Relaxed structures from a DFT study of Mo on Ir's site at the 1/2⟨110⟩ 60° dislocation in Ir (Fm-3m)

They can include metastable forms and reference structures, such as a clean host or a free molecule. Learned potentials proposed many of the starting structures, and made any amorphous part.

The defect in the dipole's cell (Ir629Mo), relaxed in PBEsol with the first 420 atoms held:
630
Lattice="41.2196 0 -0.6772 1.2199 26.5685 0.7014 0 0 8.1259" pbc="T T T"
Ir 29.19 1.041 -0.292
Ir 24.336 1.26 -0.314
Ir 30.854 3.17 -0.224
Ir 26.027 3.374 -0.24
Ir 32.51 5.323 -0.163
Ir 27.737 5.492 -0.171
Ir 22.82 5.698 -0.175
Ir 37.247 5.254 -0.142
Ir 34.148 7.5 -0.118
Ir 38.822 7.468 -0.115
Ir 29.502 7.641 -0.119
Ir 24.94 7.872 -0.109
Ir 20.484 8.04 -0.073
Ir 35.735 9.694 -0.085
Ir 40.367 9.702 -0.11
Ir 31.114 9.81 -0.072
Ir 26.536 10.019 -0.053
Ir 16.011 7.983 0.024
Ir 21.998 10.23 -0.01
Ir 32.693 11.983 -0.032
Ir 28.119 12.183 -0.007
Ir 23.564 12.403 0.025
Ir 29.71 14.351 0.036
Ir 17.475 10.246 0.074
Ir 19.005 12.484 0.07
Ir 25.146 14.57 0.064
Ir 15.953 14.682 0.139
Ir 20.551 14.695 0.09
Ir 31.289 16.51 0.081
Ir 26.728 16.74 0.107
Ir 22.118 16.889 0.12
Ir 12.946 10.178 0.213
Ir 14.444 12.432 0.158
Ir 11.351 14.57 0.23
Ir 28.342 18.902 0.157
Ir 23.715 19.074 0.159
Ir 30.177 21.048 0.21
Ir 25.382 21.24 0.206
Ir 11.497 7.925 0.259
Ir 9.859 12.287 0.304
Ir 31.897 23.159 0.285
Ir 27.056 23.379 0.269
Ir 28.732 25.497 0.338
Ir 23.893 25.694 0.313
Ir 8.376 9.992 0.387
Ir 2.274 7.549 0.544
Ir 6.922 7.704 0.468
Ir 3.773 9.811 0.503
Ir 0.762 5.301 0.563
Ir 5.506 5.436 0.586
Ir 8.803 3.365 0.669
Ir 10.305 5.602 0.677
Ir 12.145 1.304 0.775
Ir 17.028 1.386 0.948
Ir 13.699 3.519 0.879
Ir 21.9 1.357 1.022
Ir 18.641 3.585 1.041
Ir 31.609 0.943 1.074
Ir 26.766 1.15 1.052
Ir 33.252 3.097 1.143
Ir 28.447 3.265 1.122
Ir 23.597 3.489 1.104
Ir 15.245 5.711 1.092
Ir 34.88 5.274 1.2
Ir 39.614 5.263 1.228
Ir 30.131 5.398 1.186
Ir 25.317 5.599 1.183
Ir 20.22 5.746 1.175
Ir 36.484 7.469 1.239
Ir 41.159 7.496 1.235
Ir 31.819 7.558 1.235
Ir 27.206 7.746 1.238
Ir 18.258 8.008 1.315
Ir 22.705 7.995 1.259
Ir 33.421 9.737 1.276
Ir 38.051 9.682 1.26
Ir 28.818 9.905 1.289
Ir 24.265 10.141 1.319
Ir 34.992 11.925 1.309
Ir 30.401 12.073 1.334
Ir 19.733 10.259 1.379
Ir 25.842 12.299 1.363
Ir 21.284 12.469 1.398
Ir 31.987 14.239 1.375
Ir 27.432 14.466 1.405
Ir 22.851 14.649 1.43
Ir 13.752 7.978 1.495
Ir 15.216 10.219 1.49
Ir 16.726 12.467 1.462
Ir 13.652 14.636 1.533
Ir 18.251 14.704 1.465
Ir 29.015 16.632 1.451
Ir 24.428 16.827 1.468
Ir 15.171 16.891 1.512
Ir 19.802 16.921 1.481
Ir 30.62 18.785 1.506
Ir 26.037 19 1.513
Ir 16.707 19.131 1.51
Ir 21.382 19.122 1.511
Ir 13.537 21.285 1.504
Ir 18.272 21.353 1.531
Ir 15.081 23.522 1.514
Ir 11.82 25.629 1.454
Ir 12.154 12.372 1.579
Ir 27.77 21.151 1.564
Ir 23.007 21.306 1.554
Ir 29.471 23.274 1.63
Ir 24.653 23.467 1.613
Ir 19.867 23.557 1.579
Ir 16.652 25.742 1.564
Ir 21.483 25.749 1.647
Ir 9.222 7.81 1.74
Ir 10.664 10.097 1.656
Ir 31.159 25.386 1.703
Ir 26.309 25.604 1.682
Ir 6.079 9.893 1.807
Ir 3.131 5.362 1.928
Ir 4.603 7.618 1.871
Ir 1.461 9.747 1.895
Ir 6.399 3.274 1.99
Ir 7.892 5.521 1.958
Ir 9.719 1.218 2.072
Ir 11.224 3.461 2.081
Ir 14.583 1.353 2.225
Ir 19.468 1.397 2.347
Ir 16.165 3.555 2.34
Ir 12.782 5.647 2.277
Ir 29.19 1.041 2.416
Ir 24.336 1.26 2.395
Ir 21.138 3.581 2.435
Ir 30.854 3.17 2.485
Ir 26.027 3.374 2.469
Ir 32.51 5.323 2.546
Ir 27.737 5.492 2.538
Ir 17.706 5.741 2.507
Ir 22.82 5.698 2.534
Ir 37.247 5.254 2.567
Ir 34.148 7.5 2.59
Ir 38.822 7.468 2.594
Ir 29.502 7.641 2.589
Ir 24.94 7.872 2.6
Ir 20.484 8.04 2.636
Ir 35.735 9.694 2.624
Ir 40.367 9.702 2.598
Ir 31.114 9.81 2.636
Ir 16.011 7.983 2.732
Ir 26.536 10.019 2.656
Ir 21.998 10.23 2.698
Ir 32.693 11.983 2.677
Ir 28.119 12.183 2.702
Ir 23.564 12.403 2.733
Ir 29.71 14.351 2.745
Ir 17.475 10.246 2.783
Ir 19.005 12.484 2.778
Ir 25.146 14.57 2.772
Ir 15.953 14.682 2.848
Ir 20.551 14.695 2.799
Ir 31.289 16.51 2.79
Ir 26.728 16.74 2.816
Ir 17.486 16.921 2.847
Ir 22.118 16.889 2.828
Ir 12.688 23.464 2.837
Ir 12.946 10.178 2.922
Ir 14.444 12.432 2.867
Ir 11.351 14.57 2.938
Ir 12.857 16.839 2.896
Ir 28.342 18.902 2.866
Ir 14.371 19.093 2.871
Ir 19.045 19.142 2.863
Ir 23.715 19.074 2.867
Ir 30.177 21.048 2.919
Ir 25.382 21.24 2.915
Ir 15.905 21.333 2.87
Ir 20.639 21.343 2.898
Ir 17.475 23.554 2.904
Ir 14.233 25.7 2.857
Ir 11.497 7.925 2.968
Ir 9.859 12.287 3.013
Ir 31.897 23.159 2.993
Ir 27.056 23.379 2.977
Ir 22.258 23.529 2.953
Ir 28.732 25.497 3.046
Ir 23.893 25.694 3.022
Ir 19.07 25.762 2.969
Ir 8.376 9.992 3.096
Ir 6.922 7.704 3.177
Ir 3.773 9.811 3.212
Ir 0.762 5.301 3.272
Ir 5.506 5.436 3.295
Ir 2.274 7.549 3.253
Ir 8.803 3.365 3.377
Ir 10.305 5.602 3.386
Ir 12.145 1.304 3.484
Ir 13.699 3.519 3.587
Ir 17.028 1.386 3.657
Ir 21.9 1.357 3.731
Ir 18.641 3.585 3.749
Ir 31.609 0.943 3.783
Ir 26.766 1.15 3.761
Ir 28.447 3.265 3.831
Ir 23.597 3.489 3.813
Ir 15.245 5.711 3.801
Ir 33.252 3.097 3.852
Ir 34.88 5.274 3.908
Ir 39.614 5.263 3.937
Ir 30.131 5.398 3.894
Ir 25.317 5.599 3.892
Ir 20.22 5.746 3.883
Ir 36.484 7.469 3.947
Ir 41.159 7.496 3.944
Ir 31.819 7.558 3.943
Ir 27.206 7.746 3.947
Ir 18.258 8.008 4.023
Ir 22.705 7.995 3.968
Ir 33.421 9.737 3.985
Ir 38.051 9.682 3.968
Ir 28.818 9.905 3.998
Ir 24.265 10.141 4.028
Ir 34.992 11.925 4.018
Ir 30.401 12.073 4.043
Ir 19.733 10.259 4.088
Ir 25.842 12.299 4.071
Ir 21.284 12.469 4.106
Ir 31.987 14.239 4.084
Ir 27.432 14.466 4.114
Ir 22.851 14.649 4.139
Ir 13.752 7.978 4.203
Ir 15.216 10.219 4.199
Ir 16.726 12.467 4.17
Ir 13.652 14.636 4.241
Ir 18.251 14.704 4.174
Ir 29.015 16.632 4.16
Ir 24.428 16.827 4.177
Ir 15.171 16.891 4.221
Ir 19.802 16.921 4.19
Ir 30.62 18.785 4.215
Ir 26.037 19 4.222
Ir 16.707 19.132 4.218
Ir 21.382 19.122 4.219
Ir 13.537 21.285 4.213
Ir 18.272 21.353 4.239
Ir 15.081 23.522 4.222
Ir 11.82 25.629 4.163
Ir 12.154 12.372 4.288
Ir 27.77 21.151 4.273
Ir 23.007 21.306 4.263
Ir 29.471 23.274 4.339
Ir 24.653 23.467 4.322
Ir 19.867 23.557 4.287
Ir 16.652 25.742 4.273
Ir 9.222 7.81 4.449
Ir 10.664 10.097 4.365
Ir 31.159 25.386 4.411
Ir 26.309 25.604 4.39
Ir 21.483 25.749 4.355
Ir 6.079 9.893 4.516
Ir 3.131 5.362 4.637
Ir 4.603 7.618 4.579
Ir 1.461 9.747 4.604
Ir 6.399 3.274 4.699
Ir 7.892 5.521 4.667
Ir 9.719 1.218 4.78
Ir 11.224 3.461 4.79
Ir 14.583 1.353 4.933
Ir 16.165 3.555 5.048
Ir 12.782 5.647 4.985
Ir 29.19 1.041 5.125
Ir 24.336 1.26 5.103
Ir 19.468 1.397 5.056
Ir 21.138 3.581 5.144
Ir 30.854 3.17 5.194
Ir 26.027 3.374 5.178
Ir 27.737 5.492 5.246
Ir 17.706 5.741 5.216
Ir 22.82 5.698 5.243
Ir 32.51 5.323 5.254
Ir 37.247 5.254 5.275
Ir 34.148 7.5 5.299
Ir 38.822 7.468 5.302
Ir 29.502 7.641 5.298
Ir 24.94 7.872 5.308
Ir 20.484 8.04 5.344
Ir 35.735 9.694 5.333
Ir 40.367 9.702 5.307
Ir 31.114 9.81 5.345
Ir 16.011 7.983 5.441
Ir 26.536 10.019 5.365
Ir 21.998 10.23 5.407
Ir 32.693 11.983 5.385
Ir 28.119 12.183 5.411
Ir 23.564 12.403 5.442
Ir 17.475 10.246 5.492
Ir 19.005 12.484 5.487
Ir 29.71 14.351 5.454
Ir 25.146 14.57 5.481
Ir 20.551 14.695 5.508
Ir 31.289 16.51 5.499
Ir 26.728 16.74 5.525
Ir 22.118 16.889 5.537
Ir 12.688 23.464 5.546
Ir 12.946 10.178 5.63
Ir 14.444 12.432 5.576
Ir 11.351 14.57 5.647
Ir 15.953 14.682 5.556
Ir 12.857 16.839 5.605
Ir 17.486 16.921 5.556
Ir 28.342 18.902 5.574
Ir 14.371 19.093 5.58
Ir 19.045 19.142 5.572
Ir 23.715 19.074 5.576
Ir 30.177 21.048 5.628
Ir 25.382 21.24 5.623
Ir 15.905 21.333 5.579
Ir 20.639 21.343 5.607
Ir 17.475 23.554 5.613
Ir 14.233 25.7 5.565
Ir 11.497 7.925 5.676
Ir 9.859 12.287 5.722
Ir 31.897 23.159 5.702
Ir 27.056 23.379 5.686
Ir 22.258 23.529 5.662
Ir 23.893 25.694 5.73
Ir 19.07 25.762 5.678
Ir 8.376 9.992 5.804
Ir 28.732 25.497 5.755
Ir 6.922 7.704 5.885
Ir 3.773 9.811 5.921
Ir 0.762 5.301 5.981
Ir 5.506 5.436 6.003
Ir 2.274 7.549 5.961
Ir 8.803 3.365 6.086
Ir 10.305 5.602 6.094
Ir 12.145 1.304 6.192
Ir 13.699 3.519 6.296
Ir 17.028 1.386 6.366
Ir 21.9 1.357 6.439
Ir 31.609 0.943 6.492
Ir 26.766 1.15 6.47
Ir 28.447 3.265 6.539
Ir 23.597 3.489 6.521
Ir 18.641 3.585 6.458
Ir 15.245 5.711 6.509
Ir 33.252 3.097 6.561
Ir 34.88 5.274 6.617
Ir 39.614 5.263 6.645
Ir 30.131 5.398 6.603
Ir 25.317 5.599 6.6
Ir 20.22 5.746 6.592
Ir 36.484 7.469 6.656
Ir 41.159 7.496 6.652
Ir 31.819 7.558 6.652
Ir 27.206 7.746 6.655
Ir 18.258 8.008 6.732
Ir 22.705 7.995 6.677
Ir 33.421 9.737 6.694
Ir 38.051 9.682 6.677
Ir 28.818 9.905 6.707
Ir 24.265 10.141 6.737
Ir 34.992 11.925 6.726
Ir 19.733 10.259 6.796
Ir 30.401 12.073 6.752
Ir 25.842 12.299 6.78
Ir 21.284 12.469 6.815
Ir 31.987 14.239 6.792
Ir 27.432 14.466 6.823
Ir 22.851 14.649 6.848
Ir 13.752 7.978 6.912
Ir 15.216 10.219 6.908
Ir 16.726 12.467 6.879
Ir 18.251 14.704 6.882
Ir 29.015 16.632 6.869
Ir 24.428 16.827 6.886
Ir 15.171 16.891 6.929
Ir 19.802 16.921 6.899
Ir 30.62 18.785 6.923
Ir 26.037 19 6.931
Ir 16.707 19.132 6.927
Ir 21.382 19.122 6.928
Ir 13.537 21.285 6.922
Ir 18.272 21.353 6.948
Ir 15.081 23.522 6.931
Ir 11.82 25.629 6.871
Ir 12.154 12.372 6.997
Ir 13.652 14.636 6.95
Ir 27.77 21.151 6.981
Ir 23.007 21.306 6.971
Ir 29.471 23.274 7.048
Ir 24.653 23.467 7.03
Ir 19.867 23.557 6.996
Ir 16.652 25.742 6.982
Ir 10.664 10.097 7.074
Ir 31.159 25.386 7.12
Ir 26.309 25.604 7.099
Ir 21.483 25.749 7.064
Ir 9.222 7.81 7.158
Ir 6.079 9.893 7.224
Ir 3.131 5.362 7.346
Ir 4.603 7.618 7.288
Ir 1.461 9.747 7.313
Ir 6.399 3.274 7.407
Ir 7.892 5.521 7.376
Ir 9.719 1.218 7.489
Ir 11.224 3.461 7.498
Ir 14.583 1.353 7.642
Ir 12.782 5.647 7.694
Ir 19.468 1.397 7.765
Ir 16.165 3.555 7.757
Ir 21.138 3.581 7.852
Ir 17.706 5.741 7.925
Ir 12.857 16.839 8.313
Ir 17.486 16.921 8.265
Ir 14.371 19.093 8.289
Ir 19.045 19.142 8.28
Ir 15.905 21.333 8.287
Ir 20.639 21.343 8.316
Ir 12.688 23.464 8.254
Ir 17.475 23.554 8.321
Ir 14.233 25.7 8.274
Ir 22.258 23.529 8.371
Ir 19.07 25.762 8.387
Ir 34.018 0.876 -0.265
Ir 38.844 0.857 -0.205
Ir 35.643 3.057 -0.196
Ir 40.428 3.071 -0.14
Ir 37.294 11.905 -0.061
Ir 40.35 16.372 -0.064
Ir 38.829 14.134 -0.048
Ir 34.267 14.158 0.005
Ir 35.827 16.354 0.035
Ir 41.8 18.67 0.019
Ir 37.316 18.582 0.102
Ir 32.866 18.651 0.143
Ir 35.206 20.879 0.216
Ir 40.221 20.88 0.256
Ir 36.825 23.021 0.327
Ir 6.763 14.38 0.368
Ir 41.769 23.057 0.43
Ir 38.461 25.213 0.418
Ir 33.589 25.286 0.361
Ir 5.271 12.087 0.453
Ir 2.174 14.212 0.527
Ir 3.67 16.468 0.463
Ir 2.456 0.947 0.592
Ir 3.996 3.189 0.603
Ir 0.671 11.952 0.558
Ir 7.291 1.121 0.675
Ir 36.428 0.848 1.113
Ir 38.035 3.046 1.185
Ir 3.917 20.997 1.241
Ir 2.117 25.278 1.236
Ir 39.591 11.914 1.269
Ir 36.548 14.125 1.339
Ir 41.108 14.162 1.265
Ir 38.091 16.357 1.348
Ir 33.559 16.404 1.417
Ir 39.549 18.629 1.426
Ir 5.467 23.194 1.373
Ir 6.978 25.445 1.374
Ir 35.092 18.575 1.482
Ir 12.04 19.036 1.537
Ir 8.787 21.141 1.476
Ir 10.289 23.388 1.451
Ir 9.056 14.481 1.648
Ir 10.549 16.768 1.586
Ir 7.408 18.864 1.637
Ir 32.638 20.942 1.567
Ir 37.712 20.862 1.59
Ir 7.565 12.184 1.739
Ir 5.957 16.571 1.724
Ir 39.307 23.034 1.729
Ir 34.336 23.061 1.653
Ir 36.023 25.223 1.736
Ir 4.469 14.281 1.807
Ir 40.889 25.255 1.838
Ir 0.043 0.889 1.885
Ir 1.602 3.12 1.927
Ir 2.971 12.013 1.866
Ir 1.396 16.412 1.899
Ir 2.862 18.647 1.872
Ir 4.871 1.028 1.99
Ir 1.444 20.907 2.346
Ir 34.018 0.875 2.444
Ir 38.844 0.855 2.507
Ir 35.641 3.057 2.513
Ir 40.427 3.071 2.569
Ir 37.293 11.903 2.647
Ir 40.351 16.381 2.647
Ir 3.003 23.11 2.598
Ir 38.828 14.135 2.662
Ir 34.267 14.158 2.714
Ir 35.826 16.353 2.744
Ir 41.809 18.639 2.705
Ir 4.546 25.346 2.674
Ir 37.315 18.574 2.813
Ir 6.406 21.048 2.801
Ir 11.162 21.221 2.846
Ir 7.886 23.299 2.772
Ir 9.405 25.544 2.768
Ir 32.866 18.651 2.851
Ir 9.718 18.957 2.928
Ir 35.18 20.88 2.927
Ir 8.25 16.676 2.999
Ir 40.213 20.881 2.971
Ir 36.805 23.022 3.038
Ir 6.763 14.38 3.076
Ir 5.12 18.745 3.107
Ir 41.76 23.066 3.146
Ir 38.45 25.21 3.127
Ir 33.591 25.285 3.07
Ir 5.271 12.088 3.162
Ir 2.175 14.209 3.237
Ir 3.671 16.474 3.17
Ir 2.457 0.945 3.299
Ir 3.996 3.189 3.311
Ir 0.67 11.951 3.267
Ir 7.29 1.121 3.383
Ir 36.427 0.847 3.823
Ir 38.033 3.047 3.89
Ir 3.936 20.997 3.944
Ir 2.111 25.278 3.944
Ir 39.592 11.915 3.978
Ir 36.548 14.125 4.047
Ir 41.108 14.164 3.973
Ir 33.559 16.405 4.126
Ir 38.091 16.355 4.058
Ir 39.554 18.628 4.133
Ir 5.476 23.199 4.082
Ir 6.981 25.447 4.082
Ir 35.091 18.575 4.191
Ir 12.04 19.035 4.246
Ir 8.788 21.139 4.188
Ir 10.288 23.389 4.16
Ir 10.549 16.768 4.295
Ir 7.407 18.862 4.345
Ir 32.633 20.941 4.275
Ir 37.71 20.859 4.277
Ir 7.566 12.184 4.448
Ir 9.056 14.482 4.357
Ir 5.958 16.571 4.431
Ir 39.304 23.029 4.435
Ir 34.331 23.06 4.365
Ir 36.021 25.222 4.449
Ir 4.469 14.281 4.513
Ir 40.88 25.254 4.524
Ir 0.043 0.888 4.596
Ir 1.602 3.119 4.635
Ir 2.971 12.012 4.575
Ir 1.394 16.419 4.613
Ir 2.859 18.655 4.587
Ir 4.873 1.03 4.699
Ir 1.49 20.944 5.114
Ir 34.018 0.876 5.153
Ir 38.844 0.856 5.218
Ir 35.642 3.057 5.221
Ir 40.428 3.071 5.278
Ir 3.028 23.129 5.307
Ir 37.294 11.904 5.356
Ir 38.829 14.135 5.371
Ir 34.268 14.159 5.422
Ir 40.353 16.39 5.359
Ir 41.815 18.683 5.417
Ir 4.555 25.352 5.386
Ir 35.826 16.354 5.452
Ir 37.315 18.58 5.522
Ir 6.408 21.05 5.496
Ir 7.884 23.3 5.482
Ir 9.406 25.544 5.477
Ir 32.866 18.652 5.561
Ir 9.717 18.958 5.637
Ir 35.198 20.878 5.637
Ir 11.164 21.22 5.554
Ir 8.248 16.676 5.709
Ir 40.238 20.888 5.681
Ir 36.823 23.016 5.749
Ir 6.762 14.381 5.786
Ir 5.117 18.745 5.819
Ir 38.458 25.212 5.835
Ir 33.59 25.285 5.78
Ir 5.271 12.087 5.87
Ir 2.174 14.211 5.944
Ir 3.674 16.46 5.87
Ir 41.791 23.063 5.878
Ir 2.458 0.947 6.007
Ir 3.997 3.19 6.02
Ir 0.671 11.953 5.976
Ir 7.291 1.12 6.091
Ir 36.429 0.847 6.531
Ir 38.033 3.05 6.6
Ir 39.591 11.913 6.686
Ir 41.109 14.164 6.679
Ir 3.905 20.994 6.653
Ir 2.123 25.286 6.654
Ir 36.548 14.125 6.756
Ir 33.559 16.404 6.835
Ir 38.09 16.358 6.765
Ir 39.559 18.619 6.836
Ir 5.46 23.195 6.792
Ir 6.98 25.446 6.79
Ir 35.091 18.575 6.899
Ir 8.787 21.14 6.898
Ir 10.286 23.388 6.869
Ir 10.549 16.768 7.004
Ir 12.04 19.036 6.954
Ir 32.634 20.94 6.985
Ir 37.765 20.858 6.995
Ir 9.056 14.482 7.066
Ir 5.956 16.571 7.14
Ir 7.406 18.865 7.054
Ir 39.31 23.04 7.144
Ir 34.335 23.057 7.073
Ir 7.566 12.185 7.156
Ir 4.468 14.281 7.224
Ir 36.022 25.222 7.155
Ir 40.902 25.239 7.244
Ir 0.043 0.887 7.303
Ir 1.602 3.118 7.344
Ir 2.972 12.01 7.284
Ir 1.396 16.42 7.317
Ir 2.874 18.648 7.296
Ir 4.873 1.029 7.408
Mo 1.447 20.892 7.774
Ir 2.976 23.094 8.011
Ir 4.571 25.365 8.097
Ir 6.372 21.05 8.206
Ir 7.877 23.296 8.189
Ir 9.402 25.542 8.186
Ir 9.716 18.959 8.345
Ir 11.165 21.221 8.263
Ir 8.248 16.677 8.417
Ir 5.121 18.739 8.53
